Relaxed structures from a DFT study of Co(CH2CCH2) adsorbed on Co(0001)

They can include metastable forms and reference structures, such as a clean host or a free molecule. Learned potentials proposed many of the starting structures, and made any amorphous part.

A slab (C3Co65H4, net moment 104.6 μB), relaxed in rev-vdW-DF2 with the first 32 atoms held:
72
Lattice="9.913 0 0 -4.9565 8.5849 0 0 0 22.5" pbc="T T F"
Co 0 1.431 6
Co 2.478 1.431 6
Co 4.957 1.431 6
Co 7.435 1.431 6
Co -1.239 3.577 6
Co 1.239 3.577 6
Co 3.717 3.577 6
Co 6.196 3.577 6
Co -2.478 5.723 6
Co 0 5.723 6
Co 2.478 5.723 6
Co 4.957 5.723 6
Co -3.717 7.87 6
Co -1.239 7.87 6
Co 1.239 7.87 6
Co 3.717 7.87 6
Co 1.239 0.715 8.001
Co 3.717 0.715 8.001
Co 6.196 0.715 8.001
Co 8.674 0.715 8.001
Co 0 2.862 8.001
Co 2.478 2.862 8.001
Co 4.957 2.862 8.001
Co 7.435 2.862 8.001
Co -1.239 5.008 8.001
Co 1.239 5.008 8.001
Co 3.717 5.008 8.001
Co 6.196 5.008 8.001
Co -2.478 7.154 8.001
Co 0 7.154 8.001
Co 2.478 7.154 8.001
Co 4.957 7.154 8.001
Co 0.012 1.411 10.008
Co 4.959 1.437 10.027
Co 7.443 1.425 10.031
Co -1.239 3.584 10.028
Co 6.192 3.574 10.045
Co -0.011 5.717 10.035
Co 2.479 5.717 10.004
Co 4.971 5.712 10.038
Co -3.706 7.87 10.042
Co -1.237 7.87 10.032
Co 1.24 7.867 10.034
Co 3.72 7.858 10.032
Co 2.483 1.449 10.061
Co 1.254 3.575 10.058
Co 3.715 3.578 10.056
Co -2.476 5.716 10.056
Co 1.245 0.713 11.986
Co 3.726 0.699 11.962
Co 6.2 0.707 11.966
Co 8.672 0.694 11.968
Co -0.062 2.796 11.957
Co 4.975 2.843 12.028
Co 7.447 2.844 11.978
Co -1.203 4.991 12.022
Co 6.228 4.996 12.013
Co 1.232 5.075 11.995
Co 3.717 5.077 12
Co -2.47 7.149 11.98
Co -0.003 7.16 11.979
Co 2.481 7.156 11.972
Co 4.961 7.162 11.969
Co 2.508 2.851 12.119
C 4.01 3.907 13.473
Co 0.985 3.651 13.703
C 5.415 3.777 13.778
H 5.998 4.747 13.865
C 2.879 3.404 14.287
H 5.757 3.103 14.579
H 3.091 2.5 14.883
H 2.54 4.233 14.966

A slab (C3Co65H4, net moment 105.3 μB), relaxed in rev-vdW-DF2 with the first 32 atoms held:
72
Lattice="9.913 0 0 -4.9565 8.5849 0 0 0 22.5" pbc="T T F"
Co 0 1.431 6
Co 2.478 1.431 6
Co 4.957 1.431 6
Co 7.435 1.431 6
Co -1.239 3.577 6
Co 1.239 3.577 6
Co 3.717 3.577 6
Co 6.196 3.577 6
Co -2.478 5.723 6
Co 0 5.723 6
Co 2.478 5.723 6
Co 4.957 5.723 6
Co -3.717 7.87 6
Co -1.239 7.87 6
Co 1.239 7.87 6
Co 3.717 7.87 6
Co 1.239 0.715 8.001
Co 3.717 0.715 8.001
Co 6.196 0.715 8.001
Co 8.674 0.715 8.001
Co 0 2.862 8.001
Co 2.478 2.862 8.001
Co 4.957 2.862 8.001
Co 7.435 2.862 8.001
Co -1.239 5.008 8.001
Co 1.239 5.008 8.001
Co 3.717 5.008 8.001
Co 6.196 5.008 8.001
Co -2.478 7.154 8.001
Co 0 7.154 8.001
Co 2.478 7.154 8.001
Co 4.957 7.154 8.001
Co 2.486 1.429 10.03
Co 4.972 1.417 10.025
Co 7.438 1.425 10.05
Co -1.232 3.577 10.05
Co 1.239 3.568 10.038
Co 3.721 3.581 10.029
Co 6.206 3.571 10.04
Co -2.458 5.717 10.025
Co 0.004 5.718 10.043
Co 2.487 5.718 10.033
Co 4.955 5.718 10.029
Co -3.711 7.864 10.03
Co -1.233 7.866 10.031
Co 1.246 7.868 10.043
Co 3.725 7.875 10.038
Co 0.001 1.43 10.059
Co 1.246 0.711 11.968
Co 3.71 0.706 11.968
Co 6.189 0.698 12.02
Co 8.672 0.682 12.017
Co 4.887 2.829 11.979
Co 0.028 2.88 12.017
Co 2.478 2.858 11.974
Co 7.451 2.852 12.038
Co -1.227 5.022 12.02
Co 1.271 5.019 11.962
Co 3.729 5.001 12.017
Co 6.189 5.084 11.979
Co 2.485 7.121 11.962
Co -2.474 7.166 11.968
Co -0.001 7.155 11.967
Co 4.959 7.156 11.974
C 7.441 1.423 13.755
C -1.229 3.576 13.754
Co 5.803 3.804 13.761
H 8.391 0.887 14.033
C 7.435 2.862 13.985
H -0.29 3.021 14.033
H 6.565 0.857 14.13
H -1.177 4.618 14.13

A slab (C3Co65H4, net moment 104.6 μB), relaxed in rev-vdW-DF2 with the first 32 atoms held:
72
Lattice="9.913 0 0 -4.9565 8.5849 0 0 0 22.5" pbc="T T F"
Co 0 1.431 6
Co 2.478 1.431 6
Co 4.957 1.431 6
Co 7.435 1.431 6
Co -1.239 3.577 6
Co 1.239 3.577 6
Co 3.717 3.577 6
Co 6.196 3.577 6
Co -2.478 5.723 6
Co 0 5.723 6
Co 2.478 5.723 6
Co 4.957 5.723 6
Co -3.717 7.87 6
Co -1.239 7.87 6
Co 1.239 7.87 6
Co 3.717 7.87 6
Co 1.239 0.715 8.001
Co 3.717 0.715 8.001
Co 6.196 0.715 8.001
Co 8.674 0.715 8.001
Co 0 2.862 8.001
Co 2.478 2.862 8.001
Co 4.957 2.862 8.001
Co 7.435 2.862 8.001
Co -1.239 5.008 8.001
Co 1.239 5.008 8.001
Co 3.717 5.008 8.001
Co 6.196 5.008 8.001
Co -2.478 7.154 8.001
Co 0 7.154 8.001
Co 2.478 7.154 8.001
Co 4.957 7.154 8.001
Co 0.017 1.424 10.038
Co 2.479 1.436 10.045
Co 4.966 1.426 10.031
Co 7.446 1.434 10.032
Co -1.233 3.579 10.004
Co 3.714 3.572 10.027
Co 6.199 3.578 10.034
Co -2.478 5.737 10.035
Co 4.957 5.722 10.032
Co -1.245 7.866 10.027
Co 1.263 7.869 10.008
Co 3.723 7.859 10.042
Co 1.237 3.579 10.056
Co 0.01 5.712 10.058
Co 2.465 5.71 10.061
Co -3.71 7.872 10.056
Co 1.266 0.694 12.013
Co 3.74 0.714 11.977
Co 6.213 0.728 11.968
Co 8.67 0.708 11.969
Co -0.059 2.827 12.001
Co 2.505 2.855 12.027
Co 4.966 2.863 11.966
Co 7.435 2.859 11.972
Co -1.301 4.981 11.994
Co 3.736 5.009 11.961
Co 6.189 5.008 11.979
Co -2.445 7.132 12.023
Co 4.965 7.15 11.98
Co 0.027 7.242 11.955
Co 2.483 7.151 11.986
Co 1.263 4.989 12.121
C 1.102 3.16 13.472
Co -0.194 5.91 13.702
C 1.923 2.013 13.781
H 1.383 1.02 13.869
C 0.97 4.393 14.283
H 2.68 2.062 14.579
H 1.857 4.662 14.881
H 0.079 4.272 14.959

A slab (C3Co65H4, net moment 105.2 μB), relaxed in rev-vdW-DF2 with the first 32 atoms held:
72
Lattice="9.913 0 0 -4.9565 8.5849 0 0 0 22.5" pbc="T T F"
Co 0 1.431 6
Co 2.478 1.431 6
Co 4.957 1.431 6
Co 7.435 1.431 6
Co -1.239 3.577 6
Co 1.239 3.577 6
Co 3.717 3.577 6
Co 6.196 3.577 6
Co -2.478 5.723 6
Co 0 5.723 6
Co 2.478 5.723 6
Co 4.957 5.723 6
Co -3.717 7.87 6
Co -1.239 7.87 6
Co 1.239 7.87 6
Co 3.717 7.87 6
Co 1.239 0.715 8.001
Co 3.717 0.715 8.001
Co 6.196 0.715 8.001
Co 8.674 0.715 8.001
Co 0 2.862 8.001
Co 2.478 2.862 8.001
Co 4.957 2.862 8.001
Co 7.435 2.862 8.001
Co -1.239 5.008 8.001
Co 1.239 5.008 8.001
Co 3.717 5.008 8.001
Co 6.196 5.008 8.001
Co -2.478 7.154 8.001
Co 0 7.154 8.001
Co 2.478 7.154 8.001
Co 4.957 7.154 8.001
Co 0.001 1.431 10.044
Co 2.489 1.432 10.044
Co 4.962 1.427 10.042
Co 7.44 1.425 10.043
Co -1.222 3.586 9.999
Co 1.245 3.579 10.034
Co 3.711 3.586 10
Co 6.201 3.575 10.039
Co -2.474 5.715 10.039
Co 0.008 5.734 10.046
Co 2.483 5.734 10.047
Co 4.964 5.715 10.038
Co -3.711 7.872 10.026
Co -1.23 7.873 10.05
Co 1.246 7.861 10.053
Co 3.722 7.872 10.05
Co 1.244 0.713 11.968
Co 3.709 0.703 12.022
Co 6.197 0.7 12.032
Co 8.69 0.7 12.023
Co 0.013 2.866 11.968
Co 2.471 2.867 11.968
Co 4.895 2.9 11.972
Co 7.502 2.901 11.969
Co -1.238 5.008 11.976
Co 1.243 5.008 11.972
Co 3.724 5.009 11.977
Co 6.2 5 12.016
Co -2.502 7.13 11.961
Co -0.03 7.145 12.019
Co 2.519 7.145 12.022
Co 4.99 7.13 11.961
C 4.964 0.057 13.758
C 7.441 0.057 13.754
Co 6.199 2.685 13.76
C 6.202 0.796 13.986
H 4.031 0.529 14.129
H 8.375 0.532 14.121
H 0.034 7.559 14.056
H 2.459 7.561 14.059

A slab (C3Co65H4, net moment 104.9 μB), relaxed in rev-vdW-DF2 with the first 32 atoms held:
72
Lattice="9.913 0 0 -4.9565 8.5849 0 0 0 22.5" pbc="T T F"
Co 0 1.431 6
Co 2.478 1.431 6
Co 4.957 1.431 6
Co 7.435 1.431 6
Co -1.239 3.577 6
Co 1.239 3.577 6
Co 3.717 3.577 6
Co 6.196 3.577 6
Co -2.478 5.723 6
Co 0 5.723 6
Co 2.478 5.723 6
Co 4.957 5.723 6
Co -3.717 7.87 6
Co -1.239 7.87 6
Co 1.239 7.87 6
Co 3.717 7.87 6
Co 1.239 0.715 8.001
Co 3.717 0.715 8.001
Co 6.196 0.715 8.001
Co 8.674 0.715 8.001
Co 0 2.862 8.001
Co 2.478 2.862 8.001
Co 4.957 2.862 8.001
Co 7.435 2.862 8.001
Co -1.239 5.008 8.001
Co 1.239 5.008 8.001
Co 3.717 5.008 8.001
Co 6.196 5.008 8.001
Co -2.478 7.154 8.001
Co 0 7.154 8.001
Co 2.478 7.154 8.001
Co 4.957 7.154 8.001
Co 0.008 1.428 10.034
Co 2.49 1.442 10.047
Co 4.966 1.433 10.033
Co 7.443 1.425 10.029
Co -1.225 3.58 10.028
Co 1.27 3.564 10.026
Co 6.203 3.578 10.04
Co -2.484 5.719 10.045
Co -0.004 5.736 10.02
Co 2.489 5.718 10.032
Co -3.706 7.867 10.038
Co -1.232 7.868 10.047
Co 1.24 7.862 10.033
Co 3.732 7.866 10.017
Co 3.719 3.568 10.07
Co 4.954 5.716 10.053
Co 1.157 4.995 11.945
Co 1.244 0.71 11.972
Co 3.731 0.702 11.97
Co 6.212 0.702 11.972
Co 8.681 0.716 11.972
Co 5.019 2.849 12.002
Co -0.007 2.855 11.961
Co 7.472 2.851 11.958
Co -1.252 5.008 11.973
Co 6.189 5.012 12.003
Co -2.47 7.151 11.982
Co 0.017 7.153 12.02
Co 2.506 7.199 11.985
Co 4.967 7.179 11.974
Co 2.455 2.829 12.086
Co 3.733 5 12.056
C 4.671 4.058 13.716
Co 2.201 5.782 13.735
H 5.059 3.003 13.905
C 3.209 4.137 13.859
C 2.456 2.949 14.151
H 5.296 4.769 14.277
H 1.414 3.043 14.472
H 2.993 2.123 14.64
